Relaxed structures from a DFT study of Rh(CO)2 adsorbed on Rh(111)

They can include metastable forms and reference structures, such as a clean host or a free molecule. Learned potentials proposed many of the starting structures, and made any amorphous part.

A slab (C2O2Rh65), relaxed in rev-vdW-DF2 with the first 32 atoms held:
69
Lattice="10.7803 0 0 -5.3901 9.336 0 0 0 25" pbc="T T F"
Rh 0 1.556 6
Rh 2.695 1.556 6
Rh 5.39 1.556 6
Rh 8.085 1.556 6
Rh -1.347 3.89 6
Rh 1.347 3.89 6
Rh 4.043 3.89 6
Rh 6.738 3.89 6
Rh -2.695 6.224 6
Rh 0 6.224 6
Rh 2.695 6.224 6
Rh 5.39 6.224 6
Rh -4.043 8.558 6
Rh -1.348 8.558 6
Rh 1.348 8.558 6
Rh 4.043 8.558 6
Rh 1.347 0.778 8.2
Rh 4.043 0.778 8.2
Rh 6.738 0.778 8.2
Rh 9.433 0.778 8.2
Rh 0 3.112 8.2
Rh 2.695 3.112 8.2
Rh 5.39 3.112 8.2
Rh 8.085 3.112 8.2
Rh -1.347 5.446 8.2
Rh 1.347 5.446 8.2
Rh 4.043 5.446 8.2
Rh 6.738 5.446 8.2
Rh -2.695 7.78 8.2
Rh 0 7.78 8.2
Rh 2.695 7.78 8.2
Rh 5.39 7.78 8.2
Rh 5.386 4.68 10.345
Rh 2.687 0.006 10.366
Rh 5.379 0.012 10.364
Rh 8.083 0.004 10.362
Rh 10.772 0.004 10.367
Rh -1.355 2.345 10.368
Rh 1.341 2.339 10.363
Rh 6.735 2.343 10.367
Rh 4.033 2.355 10.389
Rh -0.007 4.67 10.371
Rh 2.696 4.663 10.389
Rh 8.081 4.67 10.361
Rh -1.354 6.998 10.358
Rh 1.346 6.995 10.361
Rh 4.045 6.996 10.373
Rh 6.722 6.989 10.373
Rh 2.669 1.546 12.53
Rh 5.385 1.538 12.536
Rh 8.078 1.519 12.525
Rh -0.015 1.561 12.536
Rh 1.301 3.889 12.541
Rh 6.715 3.858 12.53
Rh 0.011 6.253 12.524
Rh 2.66 6.252 12.531
Rh -4.054 8.563 12.531
Rh -1.361 8.565 12.528
Rh 1.334 8.564 12.524
Rh 4.032 8.567 12.533
Rh -2.7 6.277 12.595
Rh 5.351 6.252 12.576
Rh -1.343 3.882 12.652
Rh 3.996 3.888 12.683
C -2.698 4.704 13.886
C 3.737 4.166 14.672
Rh 5.608 4.607 14.661
O 7.734 4.779 15.076
O 2.877 4.062 15.477

A slab (C2O2Rh65), relaxed in rev-vdW-DF2 with the first 32 atoms held:
69
Lattice="10.7803 0 0 -5.3901 9.336 0 0 0 25" pbc="T T F"
Rh 0 1.556 6
Rh 2.695 1.556 6
Rh 5.39 1.556 6
Rh 8.085 1.556 6
Rh -1.347 3.89 6
Rh 1.347 3.89 6
Rh 4.043 3.89 6
Rh 6.738 3.89 6
Rh -2.695 6.224 6
Rh 0 6.224 6
Rh 2.695 6.224 6
Rh 5.39 6.224 6
Rh -4.043 8.558 6
Rh -1.348 8.558 6
Rh 1.348 8.558 6
Rh 4.043 8.558 6
Rh 1.347 0.778 8.2
Rh 4.043 0.778 8.2
Rh 6.738 0.778 8.2
Rh 9.433 0.778 8.2
Rh 0 3.112 8.2
Rh 2.695 3.112 8.2
Rh 5.39 3.112 8.2
Rh 8.085 3.112 8.2
Rh -1.347 5.446 8.2
Rh 1.347 5.446 8.2
Rh 4.043 5.446 8.2
Rh 6.738 5.446 8.2
Rh -2.695 7.78 8.2
Rh 0 7.78 8.2
Rh 2.695 7.78 8.2
Rh 5.39 7.78 8.2
Rh 1.347 2.338 10.363
Rh 4.048 2.332 10.363
Rh 6.734 2.331 10.364
Rh 9.429 2.336 10.363
Rh -2.695 4.672 10.364
Rh 0.001 4.692 10.392
Rh 2.686 4.678 10.364
Rh 5.387 4.67 10.361
Rh -4.038 6.999 10.363
Rh -1.341 7.004 10.373
Rh 1.334 7.01 10.397
Rh 4.029 7.005 10.364
Rh -2.68 9.327 10.372
Rh 0.002 9.33 10.373
Rh 2.675 9.323 10.392
Rh 5.386 9.334 10.363
Rh 0.001 1.556 12.525
Rh 2.691 1.555 12.528
Rh 5.383 1.584 12.54
Rh 8.095 1.579 12.525
Rh -1.363 3.87 12.525
Rh 1.363 3.86 12.531
Rh 4.043 3.889 12.526
Rh 6.729 3.895 12.528
Rh -2.723 6.216 12.54
Rh 2.728 6.205 12.53
Rh 5.391 6.225 12.526
Rh -4.044 8.562 12.528
Rh -1.395 8.585 12.518
Rh 4.076 8.559 12.531
Rh -0.006 6.159 12.685
Rh 1.401 8.596 12.685
C 0.071 5.986 14.633
C 1.586 8.624 14.633
Rh -0.285 7.945 14.689
O 0.248 5.269 15.554
O 2.293 8.836 15.555

A slab (C2O2Rh65), relaxed in rev-vdW-DF2 with the first 32 atoms held:
69
Lattice="10.7803 0 0 -5.3901 9.336 0 0 0 25" pbc="T T F"
Rh 0 1.556 6
Rh 2.695 1.556 6
Rh 5.39 1.556 6
Rh 8.085 1.556 6
Rh -1.347 3.89 6
Rh 1.347 3.89 6
Rh 4.043 3.89 6
Rh 6.738 3.89 6
Rh -2.695 6.224 6
Rh 0 6.224 6
Rh 2.695 6.224 6
Rh 5.39 6.224 6
Rh -4.043 8.558 6
Rh -1.348 8.558 6
Rh 1.348 8.558 6
Rh 4.043 8.558 6
Rh 1.347 0.778 8.2
Rh 4.043 0.778 8.2
Rh 6.738 0.778 8.2
Rh 9.433 0.778 8.2
Rh 0 3.112 8.2
Rh 2.695 3.112 8.2
Rh 5.39 3.112 8.2
Rh 8.085 3.112 8.2
Rh -1.347 5.446 8.2
Rh 1.347 5.446 8.2
Rh 4.043 5.446 8.2
Rh 6.738 5.446 8.2
Rh -2.695 7.78 8.2
Rh 0 7.78 8.2
Rh 2.695 7.78 8.2
Rh 5.39 7.78 8.2
Rh 4.035 2.329 10.346
Rh 1.331 7.008 10.345
Rh 2.688 0.001 10.369
Rh 10.771 0.003 10.362
Rh -1.353 2.344 10.362
Rh 6.727 2.339 10.363
Rh 1.342 2.356 10.384
Rh 0 4.678 10.376
Rh 2.689 4.669 10.355
Rh 5.379 4.672 10.374
Rh 8.079 4.673 10.366
Rh -1.343 6.995 10.401
Rh 4.034 6.996 10.383
Rh 6.735 7.002 10.367
Rh -0.01 9.335 10.366
Rh 2.682 9.329 10.368
Rh -0.006 1.563 12.527
Rh 2.682 1.572 12.527
Rh 5.372 1.568 12.526
Rh 8.072 1.556 12.526
Rh -1.377 3.877 12.528
Rh 6.754 3.873 12.536
Rh -2.75 6.23 12.537
Rh 2.68 6.264 12.539
Rh -4.069 8.563 12.529
Rh -1.378 8.586 12.538
Rh 1.326 8.577 12.532
Rh 4.028 8.602 12.534
Rh 1.319 3.878 12.597
Rh 4.049 3.869 12.598
Rh -0.062 6.236 12.68
Rh 5.379 6.236 12.664
C 4.045 5.399 13.93
Rh 1.554 5.531 14.665
C -0.308 6.004 14.673
O 3.689 5.349 15.114
O -1.16 6.123 15.484

A slab (C2O2Rh65), relaxed in rev-vdW-DF2 with the first 32 atoms held:
69
Lattice="10.7803 0 0 -5.3901 9.336 0 0 0 25" pbc="T T F"
Rh 0 1.556 6
Rh 2.695 1.556 6
Rh 5.39 1.556 6
Rh 8.085 1.556 6
Rh -1.347 3.89 6
Rh 1.347 3.89 6
Rh 4.043 3.89 6
Rh 6.738 3.89 6
Rh -2.695 6.224 6
Rh 0 6.224 6
Rh 2.695 6.224 6
Rh 5.39 6.224 6
Rh -4.043 8.558 6
Rh -1.348 8.558 6
Rh 1.348 8.558 6
Rh 4.043 8.558 6
Rh 1.347 0.778 8.2
Rh 4.043 0.778 8.2
Rh 6.738 0.778 8.2
Rh 9.433 0.778 8.2
Rh 0 3.112 8.2
Rh 2.695 3.112 8.2
Rh 5.39 3.112 8.2
Rh 8.085 3.112 8.2
Rh -1.347 5.446 8.2
Rh 1.347 5.446 8.2
Rh 4.043 5.446 8.2
Rh 6.738 5.446 8.2
Rh -2.695 7.78 8.2
Rh 0 7.78 8.2
Rh 2.695 7.78 8.2
Rh 5.39 7.78 8.2
Rh 0.005 0.008 10.365
Rh 2.692 0.029 10.392
Rh 5.381 0.005 10.353
Rh 8.084 0.008 10.361
Rh -1.344 2.339 10.372
Rh 1.364 2.328 10.388
Rh 4.042 2.337 10.361
Rh 6.73 2.341 10.371
Rh -0.008 4.663 10.367
Rh 2.691 4.664 10.352
Rh 5.384 4.664 10.376
Rh 8.051 4.653 10.408
Rh -4.041 7.011 10.372
Rh -1.361 7.006 10.366
Rh 1.34 7.003 10.357
Rh 4.045 7.003 10.362
Rh 5.46 1.471 12.5
Rh 0.012 1.562 12.539
Rh 8.116 1.554 12.531
Rh -1.349 3.893 12.542
Rh 1.327 3.919 12.526
Rh 3.987 4.001 12.504
Rh -2.701 6.233 12.535
Rh -0.01 6.229 12.525
Rh 2.68 6.25 12.522
Rh 5.395 6.263 12.537
Rh -1.336 8.542 12.53
Rh 1.354 8.544 12.523
Rh -4.04 8.582 12.536
Rh 4.046 8.568 12.525
Rh 2.733 1.583 12.804
Rh 6.715 3.881 12.793
Rh 4.721 2.739 14.484
C 2.954 1.696 14.765
C 6.515 3.735 14.754
O 2.448 1.376 15.777
O 7.051 4.006 15.766

A slab (C2O2Rh65), relaxed in rev-vdW-DF2 with the first 32 atoms held:
69
Lattice="10.7803 0 0 -5.3901 9.336 0 0 0 25" pbc="T T F"
Rh 0 1.556 6
Rh 2.695 1.556 6
Rh 5.39 1.556 6
Rh 8.085 1.556 6
Rh -1.347 3.89 6
Rh 1.347 3.89 6
Rh 4.043 3.89 6
Rh 6.738 3.89 6
Rh -2.695 6.224 6
Rh 0 6.224 6
Rh 2.695 6.224 6
Rh 5.39 6.224 6
Rh -4.043 8.558 6
Rh -1.348 8.558 6
Rh 1.348 8.558 6
Rh 4.043 8.558 6
Rh 1.347 0.778 8.2
Rh 4.043 0.778 8.2
Rh 6.738 0.778 8.2
Rh 9.433 0.778 8.2
Rh 0 3.112 8.2
Rh 2.695 3.112 8.2
Rh 5.39 3.112 8.2
Rh 8.085 3.112 8.2
Rh -1.347 5.446 8.2
Rh 1.347 5.446 8.2
Rh 4.043 5.446 8.2
Rh 6.738 5.446 8.2
Rh -2.695 7.78 8.2
Rh 0 7.78 8.2
Rh 2.695 7.78 8.2
Rh 5.39 7.78 8.2
Rh 2.69 0.009 10.367
Rh 5.382 0.012 10.363
Rh 8.08 0.003 10.363
Rh 10.775 0.003 10.362
Rh 1.346 2.338 10.364
Rh 6.725 2.348 10.374
Rh 9.428 2.337 10.361
Rh 4.036 2.355 10.392
Rh 0 4.67 10.367
Rh 2.703 4.662 10.39
Rh 5.38 4.668 10.366
Rh 8.071 4.669 10.368
Rh -1.364 6.999 10.371
Rh 1.349 6.998 10.362
Rh 4.043 6.992 10.376
Rh 6.726 6.997 10.372
Rh 2.674 1.543 12.531
Rh 5.396 1.531 12.533
Rh 8.083 1.549 12.53
Rh -0.009 1.559 12.529
Rh -1.345 3.892 12.529
Rh 1.311 3.894 12.534
Rh 6.783 3.851 12.538
Rh -2.699 6.23 12.549
Rh -0.012 6.233 12.53
Rh 2.66 6.258 12.534
Rh 5.367 6.291 12.537
Rh -4.048 8.572 12.531
Rh -1.354 8.562 12.528
Rh 1.335 8.562 12.527
Rh 4.028 8.575 12.529
Rh 4.014 3.887 12.743
C 3.794 3.796 14.611
Rh 5.729 4.867 14.61
C 7.187 5.704 15.404
O 3.311 3.544 15.649
O -2.729 6.201 15.988
